Relaxed structures from a DFT study of SiCl4 adsorbed on bare InAs(110)

They can include metastable forms and reference structures, such as a clean host or a free molecule. Learned potentials proposed many of the starting structures, and made any amorphous part.

A slab (As30Cl4In30Si), relaxed in r2SCAN+rVV10 with the first 24 atoms held:
65
Lattice="12.9027 0 0 0 12.1648 0 0 0 30" pbc="T T F"
As 2.15 1.718 5.001
As 6.451 1.719 5
As 10.752 1.718 5.001
As 2.151 7.801 5
As 6.451 7.801 5
As 10.752 7.801 5
In 0 0.429 5.724
In 4.301 0.43 5.723
In 8.601 0.43 5.723
In 0 6.512 5.723
In 4.301 6.512 5.723
In 8.602 6.512 5.723
In 2.15 3.001 7.326
In 6.451 3 7.326
In 10.753 3.001 7.326
In 2.151 9.083 7.326
In 6.451 9.083 7.326
In 10.752 9.083 7.326
As 0 4.536 7.421
As 4.301 4.535 7.42
As 8.602 4.535 7.42
As 0 10.617 7.421
As 4.301 10.618 7.421
As 8.602 10.618 7.421
As 2.149 1.541 9.561
As 6.452 1.541 9.554
As 10.754 1.541 9.561
In 0 6.082 9.566
In 4.297 6.089 9.555
In 8.606 6.09 9.555
As 2.148 7.639 9.566
As 6.452 7.636 9.569
As 10.755 7.639 9.566
In 0 12.155 9.566
In 4.301 12.155 9.568
In 8.602 12.155 9.568
As 0 4.535 11.708
As 4.288 4.524 11.678
As 8.616 4.524 11.678
As 0 10.617 11.717
As 4.309 10.627 11.722
As 8.594 10.627 11.722
In 2.143 2.99 11.797
In 6.452 3.017 11.768
In 10.76 2.99 11.797
In 2.158 9.092 11.805
In 6.452 9.08 11.816
In 10.745 9.092 11.805
In 0 0.431 13.413
In 4.318 0.441 13.426
In 8.586 0.441 13.426
In 0.001 6.516 13.4
In 4.288 6.483 13.383
In 8.616 6.483 13.383
As 2.151 1.721 14.131
As 10.753 1.721 14.131
As 6.452 1.78 14.098
As 6.452 7.734 14.111
As 2.158 7.794 14.125
As 10.746 7.794 14.125
Cl 4.769 10.572 15.877
Cl 8.137 10.571 15.876
Si 6.454 10.8 17
Cl 6.455 0.469 17.833
Cl 6.454 9.37 18.42

A slab (As30Cl4In30Si), relaxed in r2SCAN+rVV10 with the first 24 atoms held:
65
Lattice="12.9027 0 0 0 12.1648 0 0 0 30" pbc="T T F"
As 2.15 1.718 5.001
As 6.451 1.719 5
As 10.752 1.718 5.001
As 2.151 7.801 5
As 6.451 7.801 5
As 10.752 7.801 5
In 0 0.429 5.724
In 4.301 0.43 5.723
In 8.601 0.43 5.723
In 0 6.512 5.723
In 4.301 6.512 5.723
In 8.602 6.512 5.723
In 2.15 3.001 7.326
In 6.451 3 7.326
In 10.753 3.001 7.326
In 2.151 9.083 7.326
In 6.451 9.083 7.326
In 10.752 9.083 7.326
As 0 4.536 7.421
As 4.301 4.535 7.42
As 8.602 4.535 7.42
As 0 10.617 7.421
As 4.301 10.618 7.421
As 8.602 10.618 7.421
As 2.151 1.542 9.554
As 6.453 1.541 9.562
As 10.751 1.541 9.561
In 4.305 6.09 9.555
In 8.602 6.081 9.565
In 12.899 6.09 9.556
As 2.151 7.637 9.569
As 6.455 7.639 9.566
As 10.749 7.639 9.566
In 0.001 12.155 9.568
In 4.301 12.156 9.568
In 8.602 12.156 9.566
As 4.315 4.525 11.678
As 8.602 4.535 11.707
As 12.89 4.525 11.679
As 0.008 10.627 11.722
As 4.293 10.627 11.721
As 8.602 10.618 11.717
In 2.151 3.017 11.768
In 6.46 2.99 11.797
In 10.745 2.99 11.797
In 2.151 9.08 11.816
In 6.444 9.092 11.804
In 10.76 9.092 11.805
In 0.017 0.442 13.426
In 4.285 0.441 13.426
In 8.602 0.431 13.413
In 4.315 6.483 13.383
In 8.603 6.516 13.399
In 12.889 6.483 13.383
As 6.452 1.721 14.131
As 10.753 1.721 14.131
As 2.151 1.781 14.097
As 2.151 7.734 14.111
As 6.445 7.794 14.125
As 10.759 7.794 14.125
Cl 0.477 10.578 15.881
Cl 3.845 10.571 15.868
Si 2.166 10.806 16.999
Cl 2.174 0.476 17.827
Cl 2.169 9.378 18.422

A slab (As30Cl4In30Si), relaxed in r2SCAN+rVV10 with the first 24 atoms held:
65
Lattice="12.9027 0 0 0 12.1648 0 0 0 30" pbc="T T F"
As 2.15 1.718 5.001
As 6.451 1.719 5
As 10.752 1.718 5.001
As 2.151 7.801 5
As 6.451 7.801 5
As 10.752 7.801 5
In 0 0.429 5.724
In 4.301 0.43 5.723
In 8.601 0.43 5.723
In 0 6.512 5.723
In 4.301 6.512 5.723
In 8.602 6.512 5.723
In 2.15 3.001 7.326
In 6.451 3 7.326
In 10.753 3.001 7.326
In 2.151 9.083 7.326
In 6.451 9.083 7.326
In 10.752 9.083 7.326
As 0 4.536 7.421
As 4.301 4.535 7.42
As 8.602 4.535 7.42
As 0 10.617 7.421
As 4.301 10.618 7.421
As 8.602 10.618 7.421
As 2.149 1.541 9.561
As 6.451 1.541 9.554
As 10.754 1.541 9.561
In 0 6.082 9.566
In 4.297 6.09 9.555
In 8.606 6.09 9.555
As 2.148 7.639 9.566
As 6.451 7.636 9.569
As 10.755 7.639 9.566
In 0 12.155 9.566
In 4.301 12.155 9.568
In 8.602 12.155 9.568
As 0 4.535 11.708
As 4.287 4.524 11.678
As 8.615 4.524 11.678
As 0 10.617 11.717
As 4.309 10.627 11.722
As 8.594 10.627 11.722
In 2.143 2.99 11.798
In 6.451 3.017 11.768
In 10.76 2.99 11.797
In 2.158 9.092 11.805
In 6.451 9.08 11.816
In 10.745 9.092 11.805
In 0 0.431 13.413
In 4.317 0.441 13.426
In 8.585 0.442 13.425
In 0 6.516 13.4
In 4.288 6.483 13.383
In 8.616 6.483 13.383
As 2.151 1.721 14.131
As 10.752 1.721 14.131
As 6.452 1.781 14.097
As 6.452 7.734 14.111
As 2.157 7.794 14.125
As 10.746 7.794 14.125
Cl 4.766 10.575 15.875
Cl 8.134 10.576 15.878
Si 6.449 10.807 17
Cl 6.447 0.478 17.828
Cl 6.448 9.381 18.424

A slab (As30Cl4In30Si), relaxed in r2SCAN+rVV10 with the first 24 atoms held:
65
Lattice="12.9027 0 0 0 12.1648 0 0 0 30" pbc="T T F"
As 2.15 1.718 5.001
As 6.451 1.719 5
As 10.752 1.718 5.001
As 2.151 7.801 5
As 6.451 7.801 5
As 10.752 7.801 5
In 0 0.429 5.724
In 4.301 0.43 5.723
In 8.601 0.43 5.723
In 0 6.512 5.723
In 4.301 6.512 5.723
In 8.602 6.512 5.723
In 2.15 3.001 7.326
In 6.451 3 7.326
In 10.753 3.001 7.326
In 2.151 9.083 7.326
In 6.451 9.083 7.326
In 10.752 9.083 7.326
As 0 4.536 7.421
As 4.301 4.535 7.42
As 8.602 4.535 7.42
As 0 10.617 7.421
As 4.301 10.618 7.421
As 8.602 10.618 7.421
In 4.306 0.023 9.547
As 2.145 7.593 9.527
In 12.896 0.018 9.555
As 2.15 1.569 9.581
As 6.466 1.551 9.561
As 10.74 1.551 9.562
In 4.319 6.074 9.564
In 8.608 6.052 9.583
In 12.874 6.068 9.576
As 6.464 7.619 9.565
As 10.743 7.625 9.561
In 8.605 12.146 9.573
In 2.138 9.207 11.608
As 4.298 4.497 11.693
As 8.613 4.509 11.733
As 12.885 4.561 11.711
As 4.331 10.633 11.671
As 8.632 10.596 11.711
As 12.867 10.652 11.702
In 6.462 2.962 11.822
In 10.781 2.969 11.821
In 10.776 9.029 11.819
In 6.472 9.089 11.784
In 2.098 2.995 11.854
In 4.269 0.385 13.439
In 8.614 0.407 13.415
In 4.535 6.422 13.395
In 8.638 6.49 13.423
In 0.019 0.409 13.482
As 2.119 7.506 13.677
In 12.633 6.112 13.815
As 6.444 1.669 14.134
As 2.161 1.724 14.166
As 10.75 1.7 14.157
As 6.522 7.841 14.158
As 10.719 7.842 14.174
Si 2.229 8.893 15.515
Cl 3.872 10.154 15.547
Cl 0.568 10.115 15.633
Cl 0.11 4.71 15.705
Cl 2.305 7.824 17.238
